Relaxed structures from a DFT study of CCHCHCHC adsorbed on Cu(111)

They can include metastable forms and reference structures, such as a clean host or a free molecule. Learned potentials proposed many of the starting structures, and made any amorphous part.

A slab (C5Cu64H3), relaxed in rev-vdW-DF2 with the first 32 atoms held:
72
Lattice="10.2041 0 0 -5.102 8.837 0 0 0 25" pbc="T T F"
Cu 1.276 0.736 6
Cu 3.826 0.736 6
Cu 6.378 0.736 6
Cu 8.929 0.736 6
Cu 0 2.946 6
Cu 2.551 2.946 6
Cu 5.102 2.946 6
Cu 7.653 2.946 6
Cu -1.276 5.155 6
Cu 1.275 5.155 6
Cu 3.826 5.155 6
Cu 6.378 5.155 6
Cu -2.551 7.364 6
Cu 0 7.364 6
Cu 2.551 7.364 6
Cu 5.102 7.364 6
Cu 0 0 8.083
Cu 2.551 0 8.083
Cu 5.102 0 8.083
Cu 7.653 0 8.083
Cu -1.276 2.209 8.083
Cu 1.275 2.209 8.083
Cu 3.826 2.209 8.083
Cu 6.378 2.209 8.083
Cu -2.551 4.418 8.083
Cu 0 4.418 8.083
Cu 2.551 4.418 8.083
Cu 5.102 4.418 8.083
Cu -3.827 6.628 8.083
Cu -1.276 6.628 8.083
Cu 1.276 6.628 8.083
Cu 3.826 6.628 8.083
Cu 5.086 1.482 10.144
Cu -1.304 3.694 10.145
Cu 1.259 3.692 10.137
Cu -0.025 5.91 10.145
Cu -0.044 1.483 10.174
Cu 2.539 1.485 10.161
Cu 7.627 1.478 10.15
Cu 3.811 3.687 10.161
Cu 6.334 3.687 10.172
Cu -2.576 5.906 10.152
Cu 2.52 5.925 10.173
Cu 5.071 5.909 10.156
Cu -3.857 8.118 10.156
Cu -1.301 8.136 10.172
Cu 1.258 8.121 10.15
Cu 3.798 8.117 10.157
Cu 1.245 0.756 12.211
Cu 6.342 0.757 12.226
Cu -0.03 2.973 12.205
Cu 2.484 2.985 12.227
Cu 7.644 3.002 12.188
Cu -1.312 5.176 12.21
Cu 1.237 5.167 12.206
Cu 3.794 5.172 12.211
Cu 6.342 5.181 12.212
Cu -0.053 7.345 12.188
Cu -2.591 7.383 12.213
Cu 5.094 7.369 12.224
Cu 3.752 0.763 12.333
Cu 8.939 0.756 12.313
Cu 5.043 2.998 12.332
Cu 2.539 7.345 12.312
C 7.558 0.054 13.526
C 5.147 1.449 13.545
C 7.428 0.13 14.903
C 5.292 1.364 14.918
H 4.51 1.817 15.542
H 3.115 8.51 15.514
C 6.364 0.745 15.582
H 6.37 0.741 16.674

A slab (C5Cu64H3), relaxed in rev-vdW-DF2 with the first 32 atoms held:
72
Lattice="10.2041 0 0 -5.102 8.837 0 0 0 25" pbc="T T F"
Cu 1.276 0.736 6
Cu 3.826 0.736 6
Cu 6.378 0.736 6
Cu 8.929 0.736 6
Cu 0 2.946 6
Cu 2.551 2.946 6
Cu 5.102 2.946 6
Cu 7.653 2.946 6
Cu -1.276 5.155 6
Cu 1.275 5.155 6
Cu 3.826 5.155 6
Cu 6.378 5.155 6
Cu -2.551 7.364 6
Cu 0 7.364 6
Cu 2.551 7.364 6
Cu 5.102 7.364 6
Cu 0 0 8.083
Cu 2.551 0 8.083
Cu 5.102 0 8.083
Cu 7.653 0 8.083
Cu -1.276 2.209 8.083
Cu 1.275 2.209 8.083
Cu 3.826 2.209 8.083
Cu 6.378 2.209 8.083
Cu -2.551 4.418 8.083
Cu 0 4.418 8.083
Cu 2.551 4.418 8.083
Cu 5.102 4.418 8.083
Cu -3.827 6.628 8.083
Cu -1.276 6.628 8.083
Cu 1.276 6.628 8.083
Cu 3.826 6.628 8.083
Cu 2.515 1.491 10.14
Cu 5.08 1.483 10.148
Cu 3.797 3.699 10.145
Cu 6.358 3.696 10.148
Cu 5.068 5.914 10.14
Cu -3.858 8.119 10.133
Cu -0.026 1.507 10.164
Cu 7.635 1.483 10.152
Cu -1.292 3.699 10.156
Cu 1.244 3.717 10.164
Cu -2.561 5.894 10.162
Cu -0.022 5.904 10.17
Cu 2.505 5.901 10.164
Cu -1.283 8.108 10.162
Cu 1.253 8.106 10.156
Cu 3.784 8.106 10.164
Cu 1.249 0.742 12.206
Cu 3.781 0.769 12.209
Cu 6.35 0.784 12.208
Cu 8.905 0.75 12.197
Cu 2.543 2.947 12.189
Cu 7.598 2.946 12.208
Cu 5.072 2.963 12.219
Cu 3.822 5.161 12.189
Cu 6.326 5.178 12.209
Cu -2.598 7.391 12.198
Cu 5.084 7.384 12.206
Cu -0.043 2.906 12.293
Cu -1.374 5.165 12.283
Cu 1.261 5.163 12.335
Cu -0.058 7.444 12.283
Cu 2.564 7.421 12.293
C -0.034 4.377 13.537
C 1.295 6.678 13.537
C -0.237 4.619 14.884
C 0.984 6.732 14.885
H -0.861 3.912 15.445
H 1.284 7.626 15.445
C 0.276 5.732 15.567
H 0.064 5.854 16.631

A slab (C5Cu64H3), relaxed in rev-vdW-DF2 with the first 32 atoms held:
72
Lattice="10.2041 0 0 -5.102 8.837 0 0 0 25" pbc="T T F"
Cu 1.276 0.736 6
Cu 3.826 0.736 6
Cu 6.378 0.736 6
Cu 8.929 0.736 6
Cu 0 2.946 6
Cu 2.551 2.946 6
Cu 5.102 2.946 6
Cu 7.653 2.946 6
Cu -1.276 5.155 6
Cu 1.275 5.155 6
Cu 3.826 5.155 6
Cu 6.378 5.155 6
Cu -2.551 7.364 6
Cu 0 7.364 6
Cu 2.551 7.364 6
Cu 5.102 7.364 6
Cu 0 0 8.083
Cu 2.551 0 8.083
Cu 5.102 0 8.083
Cu 7.653 0 8.083
Cu -1.276 2.209 8.083
Cu 1.275 2.209 8.083
Cu 3.826 2.209 8.083
Cu 6.378 2.209 8.083
Cu -2.551 4.418 8.083
Cu 0 4.418 8.083
Cu 2.551 4.418 8.083
Cu 5.102 4.418 8.083
Cu -3.827 6.628 8.083
Cu -1.276 6.628 8.083
Cu 1.276 6.628 8.083
Cu 3.826 6.628 8.083
Cu 2.517 1.485 10.15
Cu 7.634 1.488 10.139
Cu -1.298 3.691 10.139
Cu 6.343 3.702 10.14
Cu -0.03 5.906 10.144
Cu -3.854 8.124 10.15
Cu 1.247 8.119 10.144
Cu 0.002 1.472 10.178
Cu 5.063 1.482 10.151
Cu 1.266 3.689 10.168
Cu 3.791 3.693 10.155
Cu -2.578 5.92 10.151
Cu 2.527 5.905 10.152
Cu 5.075 5.916 10.155
Cu -1.32 8.126 10.18
Cu 3.816 8.105 10.168
Cu 6.357 0.752 12.205
Cu 8.862 0.769 12.201
Cu -0.062 2.987 12.201
Cu 5.093 2.986 12.202
Cu 7.616 2.967 12.208
Cu 6.338 5.143 12.202
Cu -1.299 5.165 12.205
Cu 1.236 5.188 12.216
Cu 3.78 5.182 12.194
Cu -0.025 7.379 12.201
Cu 2.503 7.382 12.216
Cu 1.225 0.765 12.344
Cu 3.85 0.775 12.281
Cu 2.529 3.016 12.302
Cu -2.573 7.324 12.281
Cu 5.031 7.348 12.302
C 2.516 1.548 13.553
C -3.909 8.093 13.553
C 2.723 1.309 14.9
C -3.599 8.033 14.9
H 3.348 2.017 15.458
H -3.898 7.138 15.458
C 2.212 0.195 15.584
H 2.427 0.071 16.647
